Relaxed structures: R3m GeTe(11-20) on F-43m NbFeSb(110)

3 cells of GeTe(11-20) on 3 of NbFeSb(110), with [1-102] along [1-1-2]; the film is strained by +0.1% and −4.8% in the plane and +1.4% along its normal. The learned potential PET-MAD placed the film on the substrate, for up to three pairs of terminations. DFT then relaxed up to 6 Å on each side of the interface, with the rest of the substrate held and the rest of the film rigid, and the same atoms of each slab alone.

The interface (33 Fe, 33 Ge, 33 Nb, 33 Sb and 33 Te atoms), relaxed in r2SCAN+rVV10:
165
Lattice="4.1792 5.9102 0 -8.3583 5.9102 0 0 0 60.48" pbc="T T F"
Sb -4.182 3.039 7.931
Sb -0.003 3.039 7.931
Sb -4.182 8.949 7.931
Nb -0.002 0.054 8.223
Nb -4.181 5.965 8.223
Nb -0.002 5.965 8.223
Fe -2.087 1.48 8.284
Fe -6.266 7.39 8.284
Fe -2.087 7.39 8.284
Nb -2.089 2.962 10.125
Nb 2.09 2.962 10.125
Nb -2.089 8.872 10.125
Fe -4.179 4.489 10.191
Fe 0 4.489 10.191
Fe -4.179 10.399 10.191
Sb -6.269 5.913 10.261
Sb -2.09 5.913 10.261
Sb 2.09 5.913 10.261
Nb 0.001 0.015 12.32
Fe -2.09 1.488 12.329
Sb -4.18 2.97 12.262
Sb -0.001 2.97 12.262
Nb -4.178 5.925 12.32
Nb 0.001 5.925 12.32
Fe -6.269 7.399 12.329
Fe -2.09 7.399 12.329
Sb -4.18 8.88 12.262
Nb -2.09 2.955 14.384
Nb 2.09 2.955 14.384
Fe -4.179 4.433 14.384
Fe 0 4.433 14.384
Sb -6.269 5.91 14.384
Sb -2.09 5.91 14.384
Sb 2.09 5.91 14.384
Nb -2.09 8.865 14.384
Fe -4.179 10.343 14.384
Nb 0 0 16.474
Fe -2.09 1.478 16.474
Sb -4.179 2.955 16.474
Sb 0 2.955 16.474
Nb -4.179 5.91 16.474
Nb 0 5.91 16.474
Fe -6.269 7.388 16.474
Fe -2.09 7.388 16.474
Sb -4.179 8.865 16.474
Nb -2.09 2.955 18.563
Nb 2.09 2.955 18.563
Fe -4.179 4.433 18.563
Fe 0 4.433 18.563
Sb -6.269 5.91 18.563
Sb -2.09 5.91 18.563
Sb 2.09 5.91 18.563
Nb -2.09 8.865 18.563
Fe -4.179 10.343 18.563
Nb 0 0 20.653
Fe -2.09 1.478 20.653
Sb -4.179 2.955 20.653
Sb 0 2.955 20.653
Nb -4.179 5.91 20.653
Nb 0 5.91 20.653
Fe -6.269 7.388 20.653
Fe -2.09 7.388 20.653
Sb -4.179 8.865 20.653
Nb -2.09 2.955 22.742
Nb 2.09 2.955 22.742
Fe -4.179 4.433 22.742
Fe 0 4.433 22.742
Sb -6.269 5.91 22.742
Sb -2.09 5.91 22.742
Sb 2.09 5.91 22.742
Nb -2.09 8.865 22.742
Fe -4.179 10.343 22.742
Sb -0.013 2.937 24.813
Nb -4.189 5.908 24.824
Nb 0.016 5.909 24.816
Fe -2.091 7.392 24.813
Sb -4.159 8.872 24.843
Sb -0.004 8.86 24.811
Fe -6.266 7.379 24.858
Fe 2.086 7.375 24.866
Nb -4.175 11.813 24.855
Fe -0.006 4.448 26.826
Sb -2.092 5.889 26.843
Nb -2.141 2.928 26.923
Nb 2.085 2.97 26.875
Fe -4.15 4.395 26.925
Nb -2.021 8.846 26.941
Sb -6.247 5.897 26.972
Sb 2.087 5.908 26.98
Fe -4.187 10.358 26.985
Sb -0.041 3.018 28.843
Fe -2.071 7.325 28.881
Sb -4.16 8.698 28.884
Nb -0.093 5.911 29.011
Nb -4.061 5.779 29.056
Nb -8.336 5.921 29.123
Fe -6.325 7.37 29.084
Sb -4.16 2.952 29.168
Fe 2.21 7.244 29.214
Ge 1.55 5.353 30.845
Ge -5.836 5.865 30.901
Ge 1.611 2.688 31.095
Te -2.119 5.973 31.09
Te -3.779 10.288 31.489
Te -1.057 2.097 31.639
Ge -2.856 7.789 33.278
Te -5.633 7.177 33.38
Te -4.307 3.305 33.466
Ge -1.677 4.064 33.55
Te 1.301 5.314 33.569
Ge -0.251 0.203 33.706
Ge 0.429 7.257 35.435
Ge -5.06 5.013 35.533
Te -2.198 6.264 35.525
Te -0.775 2.293 35.647
Ge 1.904 3.15 35.698
Te -3.562 10.117 35.674
Te -4.28 3.275 37.729
Ge -1.595 4.017 37.725
Te 1.292 5.245 37.729
Ge 3.978 5.987 37.725
Te -5.673 7.215 37.729
Ge -2.988 7.957 37.725
Te -0.797 2.29 39.847
Ge 1.888 3.032 39.843
Ge -5.077 5.002 39.843
Te -2.19 6.23 39.847
Ge 0.495 6.972 39.843
Te -3.583 10.17 39.847
Te -4.28 3.275 41.965
Ge -1.595 4.017 41.961
Te 1.292 5.245 41.965
Ge 3.978 5.987 41.961
Te -5.673 7.215 41.965
Ge -2.988 7.957 41.961
Te -0.797 2.29 44.083
Ge 1.888 3.032 44.079
Ge -5.077 5.002 44.079
Te -2.19 6.23 44.083
Ge 0.495 6.972 44.079
Te -3.583 10.17 44.083
Te -4.28 3.275 46.201
Ge -1.595 4.017 46.197
Te 1.292 5.245 46.201
Ge 3.978 5.987 46.197
Te -5.673 7.215 46.201
Ge -2.988 7.957 46.197
Ge 1.778 3.097 48.172
Ge -5.187 5.067 48.172
Ge 0.385 7.037 48.172
Te -0.808 2.269 48.263
Te -2.201 6.209 48.263
Te -3.594 10.149 48.263
Te -4.293 3.304 50.44
Te 1.28 5.274 50.44
Te -5.686 7.244 50.44
Ge -0.198 0.243 50.676
Ge -1.591 4.183 50.676
Ge -2.984 8.123 50.676
Ge 1.765 3.207 52.285
Ge -5.2 5.177 52.285
Ge 0.373 7.147 52.285
Te -0.783 2.3 52.581
Te -2.176 6.24 52.581
Te -3.569 10.18 52.581

The strained slab of R3m GeTe(11-20) alone (33 Ge and 33 Te atoms), relaxed in r2SCAN+rVV10:
66
Lattice="4.1792 5.9102 0 -8.3583 5.9102 0 0 0 34.56" pbc="T T F"
Te -0.7 2.373 6.684
Te -2.091 6.311 6.685
Te -3.484 10.253 6.687
Ge 1.824 3.262 6.957
Ge -5.139 5.232 6.957
Ge 0.433 7.203 6.955
Ge -0.126 0.317 8.571
Ge -1.518 4.256 8.571
Ge -2.911 8.194 8.571
Te -4.204 3.367 8.801
Te 1.367 5.338 8.801
Te -5.598 7.308 8.801
Te -0.717 2.328 10.965
Te -2.109 6.268 10.965
Te -3.502 10.208 10.964
Ge 1.849 3.142 11.075
Ge -5.115 5.112 11.075
Ge 0.456 7.082 11.075
Ge -0.117 0.129 13.038
Te -4.195 3.327 13.043
Ge -1.51 4.069 13.038
Te 1.377 5.297 13.043
Te -5.588 7.267 13.043
Ge -2.903 8.01 13.038
Te -0.713 2.342 15.161
Ge 1.973 3.084 15.156
Ge -4.993 5.054 15.156
Te -2.106 6.282 15.161
Ge 0.58 7.025 15.156
Te -3.499 10.222 15.161
Ge -0.117 0.129 17.274
Te -4.195 3.327 17.279
Ge -1.51 4.069 17.274
Te 1.377 5.297 17.279
Te -5.588 7.267 17.279
Ge -2.903 8.01 17.274
Te -0.713 2.342 19.397
Ge 1.973 3.084 19.392
Ge -4.993 5.054 19.392
Te -2.106 6.282 19.397
Ge 0.58 7.025 19.392
Te -3.499 10.222 19.397
Ge -0.117 0.129 21.51
Te -4.195 3.327 21.515
Ge -1.51 4.069 21.51
Te 1.377 5.297 21.515
Te -5.588 7.267 21.515
Ge -2.903 8.01 21.51
Ge 1.863 3.149 23.486
Ge -5.102 5.119 23.486
Ge 0.47 7.089 23.486
Te -0.723 2.321 23.577
Te -2.116 6.261 23.577
Te -3.509 10.201 23.577
Te -4.208 3.357 25.753
Te 1.364 5.327 25.753
Te -5.601 7.297 25.753
Ge -0.113 0.295 25.99
Ge -1.506 4.236 25.99
Ge -2.899 8.176 25.99
Ge 1.85 3.26 27.599
Ge -5.115 5.23 27.599
Ge 0.457 7.2 27.599
Te -0.699 2.352 27.894
Te -2.092 6.293 27.894
Te -3.485 10.233 27.894
